Relaxed surfaces of Th2Rh2O7 (Fd-3m)

Miller indices refer to the conventional cell with roughly a = 10.4 Å. A slab's termination, or an adsorbate's site, needn't be the most stable one. Unless it was free, the lattice is the bulk crystal's, which may come from another functional.

A (111) slab (28 O, 8 Rh and 8 Th atoms), relaxed in r2SCAN with the first 19 atoms held:
44
Lattice="7.393 0 0 -3.6965 6.4025 0 0 0 26.1836" pbc="T T F"
O 0.224 2.263 11.193
O 3.473 2.263 11.193
O 1.848 5.077 11.193
Rh 1.848 1.067 11.765
Th 5.545 1.067 11.765
Rh 0 4.268 11.765
Rh 3.696 4.268 11.765
O -1.848 3.459 12.337
O -3.473 6.273 12.337
O -0.224 6.273 12.337
O 1.848 1.325 13.846
O 0.224 4.139 13.846
O 3.473 4.139 13.846
O 5.545 1.067 14.029
Th 0 0 14.783
Th 3.696 0 14.783
Th -1.848 3.201 14.783
Rh 1.848 3.201 14.783
O -1.848 5.335 15.538
O -1.848 3.226 7.935
O 1.848 3.201 7.901
O -3.675 6.39 7.935
O -0.022 6.39 7.935
Th 0.006 2.138 8.717
Th 3.69 2.138 8.717
Th 1.848 5.328 8.717
Rh -1.848 5.335 8.852
O 5.545 1.067 9.575
O 1.848 0.747 9.757
O -0.277 4.428 9.757
O 3.974 4.428 9.757
O 0.234 2.269 15.676
O 3.462 2.269 15.676
O 1.848 5.065 15.676
O 3.853 0.09 17.195
O 7.237 0.09 17.195
O 5.545 3.021 17.195
Rh 0.074 2.177 17.633
Rh 3.622 2.177 17.633
Rh 1.848 5.25 17.633
Th -1.848 5.335 17.928
O 1.848 1.391 18.117
O 0.281 4.106 18.117
O 3.416 4.106 18.117

A (100) slab (28 O, 8 Rh and 8 Th atoms), relaxed in r2SCAN:
44
Lattice="7.393 0 0 0 7.393 0 0 0 26.0752" pbc="T T F"
Th 0.718 3.696 8.264
O 5.952 3.696 8.846
O 5.205 0 8.972
O 0.329 1.743 9.133
O 3.279 1.924 9.104
O 3.279 5.469 9.104
O 0.329 5.65 9.133
Rh 3.202 0 9.295
Th 5.541 1.891 10.223
O 1.613 3.696 10.16
Th 5.541 5.502 10.223
Rh 1.876 1.823 10.572
Rh 1.876 5.57 10.572
O 1.732 0 11.454
O 5.61 0 11.678
O 0.264 2.063 11.788
O 3.476 2.067 11.773
O 0.264 5.33 11.788
O 3.476 5.326 11.773
O 5.559 3.696 11.997
Th 3.691 0 12.98
Rh 0.021 3.696 13.034
Rh 3.717 3.696 13.041
Th 7.387 0 13.095
O 1.863 3.696 14.078
O 3.961 2.063 14.287
O 7.172 2.067 14.303
O 3.961 5.33 14.287
O 7.172 5.326 14.303
O 1.913 0 14.397
O 5.429 0 14.622
Rh 5.572 1.823 15.504
Rh 5.572 5.57 15.504
Th 1.844 1.891 15.852
O 5.309 3.696 15.915
Th 1.844 5.502 15.852
Rh 6.898 0 16.78
O 4.026 1.743 16.942
O 4.026 5.65 16.942
O 6.975 1.924 16.971
O 6.975 5.469 16.971
O 1.508 0 17.103
O 2.256 3.696 17.23
Th 4.415 3.696 17.811

A (331) slab (70 O, 20 Rh and 20 Th atoms), relaxed in r2SCAN with the first 44 atoms held:
110
Lattice="7.393 0 0 3.6965 16.1126 0 0 0 28.0675" pbc="T T F"
Rh 3.696 5.088 11.78
Rh 7.393 5.088 11.78
Rh 5.545 13.145 11.78
Th 9.241 13.145 11.78
O 1.848 4.124 12.008
O 3.92 11.924 12.298
O 7.169 11.924 12.298
O 5.545 1.58 12.607
O 1.848 1.272 12.68
O 3.473 9.38 12.897
O 7.617 9.38 12.897
Th 0 0 12.98
Th 3.696 0 12.98
Rh 1.848 8.056 12.98
Th 5.545 8.056 12.98
O 3.473 6.733 13.062
O 7.617 6.733 13.062
O 9.241 14.841 13.279
O 5.545 14.533 13.352
O 3.92 4.189 13.661
O 7.169 4.189 13.661
O 9.241 11.989 13.952
Th 1.848 2.968 14.179
Rh 5.545 2.968 14.179
Rh 3.696 11.024 14.179
Rh 7.393 11.024 14.179
O 5.545 10.06 14.406
O 3.92 1.747 14.696
O 7.169 1.747 14.696
O 1.848 7.516 15.006
O 5.545 7.208 15.078
O 3.92 15.316 15.296
O 7.169 15.316 15.296
Th 3.696 5.936 15.378
Th 7.393 5.936 15.378
Rh 5.545 13.993 15.378
Th 9.241 13.993 15.378
O 3.92 12.669 15.46
O 7.169 12.669 15.46
O 1.848 4.664 15.678
O 5.545 4.356 15.751
O 3.473 10.125 16.06
O 7.617 10.125 16.06
O 1.848 1.812 16.35
O 1.848 5.65 7.822
O 5.545 5.624 7.775
Th 3.689 4.376 8.31
Th 7.401 4.376 8.31
O 1.848 2.994 8.396
O 5.545 2.932 8.507
O 3.653 8.517 9.002
O 7.437 8.517 9.002
Th 5.545 7.291 9.336
O 1.848 0.018 9.433
Rh 1.848 7.243 9.439
Rh 3.687 15.361 9.674
Rh 7.402 15.361 9.674
O 3.416 6.008 9.94
O 7.674 6.008 9.94
O 9.241 14.582 9.856
O 9.241 11.494 10.231
O 5.545 11.586 10.217
Th 1.848 2.137 10.456
Rh 5.545 2.192 10.543
O 3.928 3.48 10.499
O 7.161 3.48 10.499
Th 3.677 10.211 10.594
Th 7.413 10.211 10.594
O 3.946 0.904 10.69
O 7.144 0.904 10.69
O 5.545 8.918 10.936
O 9.241 8.558 10.983
O 3.951 14.355 11.335
O 7.138 14.355 11.335
O 5.545 6.038 11.483
Th 5.545 9.07 16.52
Rh 3.676 0.893 16.564
Rh 7.413 0.893 16.564
Rh 9.241 8.939 16.562
O 9.241 16.083 16.786
O 3.461 7.722 17.031
O 7.628 7.722 17.031
O 5.545 13.485 17.388
O 9.241 13.311 17.526
Rh 5.545 3.789 17.595
O 3.871 5.09 17.586
O 7.219 5.09 17.586
O 3.95 2.575 17.675
O 7.139 2.575 17.675
Th 1.848 3.666 17.907
O 9.241 10.319 18.127
Th 3.69 12.005 18.099
Th 7.4 12.005 18.099
O 5.545 10.598 18.165
O 0.351 0.013 18.319
O 3.346 0.013 18.319
O 5.545 7.751 18.66
Rh 5.545 14.943 18.719
Rh 3.605 6.803 18.765
Rh 7.484 6.803 18.765
O 1.848 5.896 18.9
Th 9.241 15.21 18.905
O 3.628 13.854 19.38
O 7.461 13.854 19.38
Rh 9.241 9.563 19.948
O 3.345 8.304 20
O 7.744 8.304 20
O 3.749 10.826 20.065
O 7.341 10.826 20.065
Th 5.545 9.456 20.194

A (110) slab (42 O, 12 Rh and 12 Th atoms), relaxed in r2SCAN with the first 22 atoms held:
66
Lattice="7.393 0 0 0 10.4552 0 0 0 25.0848" pbc="T T F"
O 3.92 3.921 11.506
O 7.169 3.921 11.506
O 0.224 6.535 11.506
O 3.473 6.535 11.506
Th 1.848 2.614 11.73
Rh 5.545 2.614 11.73
Rh 1.848 7.841 11.73
Th 5.545 7.841 11.73
O 3.92 1.307 11.954
O 7.169 1.307 11.954
O 0.224 9.148 11.954
O 3.473 9.148 11.954
Rh 0 0 13.578
Rh 3.696 0 13.578
O 1.848 0.991 13.578
O 5.545 3.604 13.578
O 1.848 3.921 13.578
Th 0 5.228 13.578
Th 3.696 5.228 13.578
O 5.545 6.535 13.578
O 1.848 6.851 13.578
O 5.545 9.465 13.578
O 0.055 1.519 7.907
O 3.641 1.519 7.907
O 3.752 8.937 7.907
O 7.338 8.937 7.907
Th 1.848 2.91 8.024
Th 5.545 7.546 8.024
Rh 5.545 2.717 8.289
Rh 1.848 7.738 8.289
O 4.044 3.953 8.419
O 7.045 3.953 8.419
O 0.348 6.502 8.419
O 3.349 6.502 8.419
Th 0 0 9.608
Th 3.696 0 9.608
O 1.848 1.411 9.823
O 5.545 9.045 9.823
O 5.545 1.632 9.92
O 1.848 4.286 9.89
Rh 0 5.228 9.906
Rh 3.696 5.228 9.906
O 5.545 6.17 9.89
O 1.848 8.824 9.92
O 3.927 1.288 15.21
O 7.163 1.288 15.21
O 0.23 9.167 15.21
O 3.466 9.167 15.21
Rh 5.545 2.568 15.439
Rh 1.848 7.887 15.439
Th 1.848 2.595 15.525
Th 5.545 7.86 15.525
O 3.945 3.837 15.591
O 7.144 3.837 15.591
O 0.249 6.618 15.591
O 3.448 6.618 15.591
O 1.848 4.425 17.006
Rh 0 5.228 16.974
Rh 3.696 5.228 16.974
O 5.545 6.03 17.006
Th 0 0 17.148
Th 3.696 0 17.148
O 5.545 1.421 17.298
O 1.848 9.034 17.298
O 1.848 1.327 17.39
O 5.545 9.128 17.39
